Relaxed point defects in NaTaO3 (P4/mbm)

Each is one defect in a periodic cell, named by the atoms that it adds and removes. Nearby atoms may have rearranged, and its site needn't be the most stable one. Unless it was free, the lattice is the bulk crystal's, which may come from another functional.

Ta in place of one O atom (Na16O47Ta17, charge +6, atomic moments summing to 0.6 μB), loosely relaxed in r2SCAN:
80
Lattice="-10.9538 0 0 0 -10.9538 0 -5.4769 -5.4769 7.9098" pbc="T T T"
Ta -8.224 -8.168 0.034
O -7.167 -1.051 0.018
O -9.355 -9.848 0.06
O -7.127 -6.544 0.082
O -1.638 -6.537 0.052
Ta -5.499 -5.503 0.062
O -6.634 -9.284 0.226
O -4.368 -7.052 0.243
O -1.62 -1.035 0.442
O -1.019 -3.635 0.511
O -10.054 -1.648 0.571
Na -11.006 -8.063 1.946
Na -5.475 -2.632 1.939
Na -8.231 -11.052 1.986
O -5.372 -11.072 1.981
Na -3.012 -10.761 1.965
Na -5.422 -8.284 1.973
O -2.606 -8.344 1.974
O -8.464 -8.039 1.985
O -10.767 -5.692 1.991
Na -8.113 -5.623 1.965
Na -2.661 -5.4 1.977
O -5.582 -5.174 1.977
Na -9.877 -3.716 1.997
O -7.893 -2.886 1.996
O -2.875 -2.61 1.966
Ta -11.722 -2.013 1.965
O -10.085 -12.548 3.311
O -11.974 -3.619 3.439
O -12.583 -11.979 3.482
O -6.632 -9.283 3.749
O -4.365 -7.06 3.706
Ta -5.527 -10.892 3.942
O -9.352 -9.839 3.943
Ta -8.205 -8.168 3.922
Ta -2.746 -8.196 3.923
O -12.601 -6.531 3.931
O -7.127 -6.524 3.877
Ta -5.475 -5.521 3.889
Ta -2.861 -13.713 4.046
O -7.168 -11.998 3.962
O -3.911 -9.771 4.023
Ta -10.958 -5.49 3.968
O -3.823 -4.37 4.034
O -9.34 -4.281 4.022
Ta -8.064 -2.778 3.986
Ta -10.913 -10.906 4.121
O -12.075 -9.36 4.082
O -4.349 -12.522 4.185
O -9.831 -7.034 4.239
O -6.539 -3.827 4.282
Na -5.416 -8.293 5.845
O -13.41 -13.714 5.915
O -8.396 -13.454 5.929
O -10.921 -11.305 5.922
Na -8.138 -11 5.945
Na -11.093 -8.051 5.901
O -13.859 -8.009 5.944
O -5.377 -5.844 5.937
Na -13.627 -5.527 5.909
Na -8.364 -5.466 5.887
O -11.181 -5.236 5.917
Na -10.894 -13.773 6.009
Na -5.591 -13.507 5.98
Na -13.819 -10.908 5.989
O -5.688 -10.721 5.964
O -7.906 -8.211 5.953
O -12.048 -9.308 7.623
O -6.597 -14.84 7.746
O -15.311 -12.518 7.655
O -9.838 -7.053 7.679
Ta -5.441 -5.423 7.739
O -9.383 -15.255 7.849
O -9.31 -9.852 7.796
Ta -8.355 -8.237 7.808
Ta -11.019 -16.354 7.905
Ta -8.244 -13.657 7.907
Ta -5.489 -10.945 7.895
O -14.805 -9.789 7.888
Ta -13.598 -8.226 7.873

Ta in place of one Na atom (Na15O48Ta17, charge +4), loosely relaxed in r2SCAN:
80
Lattice="-10.9538 0 0 0 -10.9538 0 -5.4769 -5.4769 7.9098" pbc="T T T"
Ta -5.486 -10.933 0.024
O -9.256 -9.909 0.05
Ta -8.21 -8.256 0.01
O -3.85 -4.363 0.035
Ta -8.229 -2.727 0.024
Ta -10.91 -0.006 0.007
O -6.614 -3.866 0.245
O -4.347 -1.598 0.238
O -3.826 -9.811 0.312
O -9.353 -4.386 0.315
O -0.944 -9.212 0.559
O -9.955 -7.269 0.557
O -10.793 -11.297 1.977
Na -2.627 -11.025 1.971
Na -8.234 -10.931 1.966
O -5.799 -10.9 1.977
O -7.87 -8.368 1.978
Na -5.488 -8.191 1.953
Ta -11.413 -7.752 1.97
O -2.484 -7.726 1.985
O -11.441 -5.726 1.984
O -5.397 -5.694 1.979
Na -8.134 -5.58 1.973
Na -2.859 -5.349 1.962
O -2.527 -2.818 1.979
Na -10.968 -2.723 1.956
Na -5.517 -2.684 1.974
O -8.271 -2.408 1.976
O -11.896 -9.207 3.387
O -9.96 -7.272 3.39
O -3.821 -9.817 3.649
O -9.349 -4.391 3.649
O -4.351 -12.557 3.735
O -6.609 -3.862 3.729
Ta -2.789 -13.655 3.93
Ta -10.907 -10.97 3.906
Ta -5.489 -10.935 3.912
O -9.257 -9.908 3.915
Ta -8.199 -8.259 3.905
Ta -5.512 -5.426 3.928
O -3.847 -4.365 3.931
Ta -8.228 -2.724 3.909
O -12.557 -12.054 4.024
O -7.112 -6.609 4.029
Ta -13.767 -8.218 4.07
Ta -10.948 -5.4 4.067
O -9.815 -12.59 4.22
O -7.042 -12.124 4.191
O -6.576 -9.349 4.214
O -4.31 -7.09 4.175
O -12.414 -6.753 4.209
O -12.074 -3.901 4.169
Na -5.527 -13.639 5.833
O -8.11 -14.082 5.937
Na -11.123 -13.525 5.929
Na -13.629 -11.032 5.917
O -5.087 -11.05 5.938
Na -8.312 -10.861 5.921
O -11.066 -10.699 5.907
O -13.599 -8.612 5.931
O -8.467 -8.102 5.907
Na -5.648 -8.049 5.927
O -10.556 -5.563 5.93
Na -8.136 -5.541 5.921
Na -13.788 -5.388 5.932
O -13.938 -13.579 5.963
Na -11.007 -8.163 5.986
O -5.589 -5.227 5.962
O -15.287 -7.108 7.645
O -12.058 -14.831 7.653
O -9.782 -12.562 7.69
O -6.932 -12.234 7.698
O -6.602 -9.381 7.7
O -12.513 -6.654 7.67
Ta -8.291 -13.697 7.785
O -12.584 -12.088 7.846
Ta -5.467 -10.874 7.788
Ta -10.995 -10.893 7.889
Ta -8.277 -8.173 7.89
O -7.078 -6.582 7.851
